Relaxed surfaces of VGa2Al (I-4m2)

Miller indices refer to the conventional cell with roughly a = 3.7 Å, c = 8.3 Å. A slab's termination, or an adsorbate's site, needn't be the most stable one. Unless it was free, the lattice is the bulk crystal's, which may come from another functional.

A (112) slab (7 Al, 14 Ga and 7 V atoms), relaxed in r2SCAN+rVV10:
28
Lattice="4.924 0 0 0 5.2199 0 0 0 27.839" pbc="T T F"
Ga 4.879 2.619 7.008
Ga 2.473 1.235 7.183
Al 2.452 3.93 7.218
V 4.849 5.214 7.401
Al 1.03 1.322 9.432
Ga 1.033 3.908 9.449
Ga 3.444 0.008 9.495
V 3.509 2.615 9.488
V 2.142 0.007 11.727
Ga 4.61 1.303 11.69
Ga 2.133 2.616 11.685
Al 4.604 3.922 11.695
Ga 0.774 0.006 13.92
Al 3.236 1.311 13.92
V 0.774 2.615 13.92
Ga 3.236 3.919 13.92
V 4.33 0.007 16.112
Ga 1.861 1.303 16.149
Al 1.868 3.922 16.144
Ga 4.339 2.616 16.154
Ga 3.028 0.008 18.344
Al 0.518 1.322 18.407
V 2.962 2.615 18.351
Ga 0.515 3.908 18.39
V 1.623 5.214 20.438
Al 4.02 3.93 20.621
Ga 3.999 1.235 20.656
Ga 1.593 2.619 20.831

A (110) slab (12 Al, 24 Ga and 12 V atoms), relaxed in r2SCAN+rVV10:
48
Lattice="5.2199 0 0 0 8.3509 0 0 0 30.2197" pbc="T T F"
Al 1.305 2.088 7.433
Ga 3.915 2.088 7.436
Ga 0.029 4.255 8.428
Ga 2.581 8.271 8.428
V 5.201 0.129 8.71
V 2.629 4.047 8.71
Ga 3.915 6.263 9.575
Al 1.305 6.263 9.684
Ga 1.305 2.088 9.979
Al 3.915 2.088 9.989
V 2.602 0.01 11.23
V 0.008 4.165 11.23
Ga 2.62 4.218 11.219
Ga 5.209 8.308 11.219
Ga 1.305 6.263 12.416
Al 3.915 6.263 12.412
Al 1.305 2.088 12.545
Ga 3.915 2.088 12.552
V 5.217 0.002 13.818
Ga 0.005 4.188 13.804
V 2.613 4.173 13.818
Ga 2.605 8.338 13.804
Al 3.915 2.088 15.148
Al 1.305 6.263 15.072
Ga 3.915 6.263 15.062
Ga 1.305 2.088 15.157
Ga 5.215 0.013 16.416
V 0.003 4.178 16.402
Ga 2.615 4.163 16.416
V 2.607 8.349 16.402
Ga 1.305 6.263 17.668
Al 3.915 6.263 17.675
Al 1.305 2.088 17.807
Ga 3.915 2.088 17.804
Ga 2.599 0.043 19.001
Ga 0.011 4.133 19.001
V 2.618 4.186 18.99
V 5.212 8.34 18.99
Al 1.305 6.263 20.23
Ga 3.915 6.263 20.241
Al 3.915 2.088 20.536
Ga 1.305 2.088 20.645
V 0.019 4.304 21.509
V 2.591 8.222 21.509
Ga 5.191 0.08 21.792
Ga 2.639 4.096 21.792
Ga 1.305 6.263 22.783
Al 3.915 6.263 22.786

A (001) slab (4 Al, 8 Ga and 4 V atoms), relaxed in r2SCAN+rVV10 with the first 8 atoms held:
16
Lattice="3.691 0 0 0 3.691 0 0 0 29.1741" pbc="T T F"
Ga 0 0 11.455
V 1.846 1.846 11.455
Ga 1.846 0 13.543
Al 0 1.846 13.543
V 0 0 15.631
Ga 1.846 1.846 15.631
Al 1.846 0 17.719
Ga 0 1.846 17.719
Ga 1.846 1.846 6.978
V 0 0 7.365
Al 1.846 0 9.322
Ga 0 1.846 9.319
Ga 0 0 19.848
V 1.846 1.846 19.812
Al 0 1.846 21.882
Ga 1.846 0 21.957

A (111) slab (18 Al, 36 Ga and 18 V atoms), relaxed in r2SCAN+rVV10:
72
Lattice="5.2199 0 0 0 17.4985 0 0 0 25.7701" pbc="T T F"
Al 1.323 2.186 7.393
Ga 3.925 2.168 7.366
Ga 0.02 8.616 7.712
Ga 2.592 17.283 7.694
V 2.626 8.57 8.083
V 5.216 17.463 8.078
Ga 3.976 15.118 8.405
Ga 1.377 6.341 8.472
Al 3.903 6.338 8.524
Al 1.267 15.104 8.456
Ga 0.018 4.055 8.858
Ga 2.579 12.74 8.905
V 2.627 3.866 9.137
V 5.203 12.748 9.28
Ga 3.919 10.406 9.431
Al 1.296 10.372 9.525
Ga 1.308 1.536 9.84
Al 3.916 1.541 9.835
Ga 2.621 7.913 10.448
Ga 5.206 16.636 10.433
V 2.599 16.681 10.444
V 0.013 7.902 10.454
Al 1.296 5.536 11.014
Ga 3.937 5.534 11.042
Ga 1.299 14.31 10.977
Al 3.888 14.315 10.965
Ga 2.603 3.203 11.647
Ga 5.2 11.883 11.609
V 2.592 11.984 11.638
V 5.211 3.193 11.654
Ga 1.308 9.599 12.174
Al 3.906 9.598 12.167
Al 1.288 0.815 12.305
Ga 3.909 0.811 12.313
Ga 0.007 7.192 12.885
V 2.613 7.192 12.885
Ga 2.593 15.941 12.885
V 5.203 15.941 12.885
Al 1.288 13.569 13.465
Ga 3.909 13.574 13.457
Ga 1.308 4.786 13.596
Al 3.906 4.786 13.604
V 2.592 2.401 14.132
Ga 2.603 11.181 14.123
V 5.211 11.192 14.117
Ga 5.2 2.501 14.161
Ga 3.937 8.85 14.729
Ga 1.299 0.074 14.793
Al 3.888 0.07 14.805
Al 1.296 8.848 14.757
V 0.013 6.483 15.316
Ga 2.621 6.471 15.322
V 2.599 15.201 15.327
Ga 5.206 15.246 15.337
Ga 1.308 12.848 15.93
Al 3.916 12.843 15.935
Al 1.296 4.012 16.245
Ga 3.919 3.979 16.339
V 5.203 1.636 16.49
V 2.627 10.518 16.633
Ga 2.579 1.644 16.865
Ga 0.018 10.329 16.912
Al 3.903 8.046 17.246
Ga 1.377 8.043 17.298
Al 1.267 16.779 17.314
Ga 3.976 16.765 17.365
V 2.626 5.815 17.688
V 5.216 14.42 17.692
Ga 0.02 5.769 18.058
Ga 2.592 14.599 18.076
Al 1.323 12.198 18.377
Ga 3.925 12.216 18.404
